Relaxed structures: Fm-3m MgO(100) on Cmc21 Al4CO4(010)

6 cells of MgO(100) on 1 of Al4CO4(010), with [011] along [100]; the film is strained by +2.2% and −3.1% in the plane and +0.4% along its normal. The learned potential PET-MAD placed the film on the substrate, for up to three pairs of terminations. DFT then relaxed up to 6 Å on each side of the interface, with the rest of the substrate held and the rest of the film rigid, and the same atoms of each slab alone.

The strained slab of Fm-3m MgO(100) alone (54 Mg and 54 O atoms), relaxed in r2SCAN+rVV10:
108
Lattice="5.7319 0 0 0 9.0732 0 0 0 30.24" pbc="T T F"
O 1.514 0.225 6.681
O 4.38 0.225 6.681
Mg 0.081 1.737 6.721
Mg 2.947 1.737 6.721
O 1.514 3.249 6.681
O 4.38 3.249 6.681
Mg 0.081 4.761 6.721
Mg 2.947 4.761 6.721
O 1.514 6.273 6.681
O 4.38 6.273 6.681
Mg 0.081 7.786 6.721
Mg 2.947 7.786 6.721
Mg 1.514 0.225 8.805
Mg 4.38 0.225 8.805
O 0.082 1.737 8.812
O 2.947 1.737 8.812
Mg 1.514 3.249 8.805
Mg 4.38 3.249 8.805
O 0.082 4.761 8.812
O 2.947 4.761 8.812
Mg 1.514 6.273 8.805
Mg 4.38 6.273 8.805
O 0.082 7.786 8.812
O 2.947 7.786 8.812
O 1.515 0.225 10.914
O 4.381 0.225 10.914
Mg 0.082 1.737 10.915
Mg 2.948 1.737 10.915
O 1.515 3.249 10.914
O 4.381 3.249 10.914
Mg 0.082 4.761 10.915
Mg 2.948 4.761 10.915
O 1.515 6.273 10.914
O 4.381 6.273 10.914
Mg 0.082 7.786 10.915
Mg 2.948 7.786 10.915
Mg 1.515 0.225 13.019
Mg 4.381 0.225 13.019
O 0.082 1.737 13.019
O 2.948 1.737 13.019
Mg 1.515 3.249 13.019
Mg 4.381 3.249 13.019
O 0.082 4.761 13.019
O 2.948 4.761 13.019
Mg 1.515 6.273 13.019
Mg 4.381 6.273 13.019
O 0.082 7.786 13.019
O 2.948 7.786 13.019
O 1.515 0.225 15.12
O 4.381 0.225 15.12
Mg 0.082 1.737 15.12
Mg 2.948 1.737 15.12
O 1.515 3.249 15.12
O 4.381 3.249 15.12
Mg 0.082 4.761 15.12
Mg 2.948 4.761 15.12
O 1.515 6.273 15.12
O 4.381 6.273 15.12
Mg 0.082 7.786 15.12
Mg 2.948 7.786 15.12
Mg 1.515 0.225 17.221
Mg 4.381 0.225 17.221
O 0.082 1.737 17.221
O 2.948 1.737 17.221
Mg 1.515 3.249 17.221
Mg 4.381 3.249 17.221
O 0.082 4.761 17.221
O 2.948 4.761 17.221
Mg 1.515 6.273 17.221
Mg 4.381 6.273 17.221
O 0.082 7.786 17.221
O 2.948 7.786 17.221
O 1.513 0.224 19.306
O 4.379 0.224 19.306
Mg 0.08 1.736 19.324
Mg 2.946 1.736 19.324
O 1.513 3.248 19.306
O 4.379 3.248 19.306
Mg 0.08 4.761 19.324
Mg 2.946 4.761 19.324
O 1.513 6.273 19.306
O 4.379 6.273 19.306
Mg 0.08 7.785 19.324
Mg 2.946 7.785 19.324
Mg 1.512 0.224 21.421
Mg 4.378 0.224 21.421
O 0.079 1.736 21.402
O 2.945 1.736 21.402
Mg 1.512 3.249 21.421
Mg 4.378 3.249 21.421
O 0.079 4.761 21.402
O 2.945 4.761 21.402
Mg 1.512 6.273 21.421
Mg 4.378 6.273 21.421
O 0.079 7.785 21.402
O 2.945 7.785 21.402
O 1.512 0.224 23.527
O 4.378 0.224 23.527
Mg 0.079 1.736 23.512
Mg 2.945 1.736 23.512
O 1.512 3.248 23.527
O 4.378 3.248 23.527
Mg 0.079 4.761 23.512
Mg 2.945 4.761 23.512
O 1.512 6.273 23.527
O 4.378 6.273 23.527
Mg 0.079 7.785 23.512
Mg 2.945 7.785 23.512
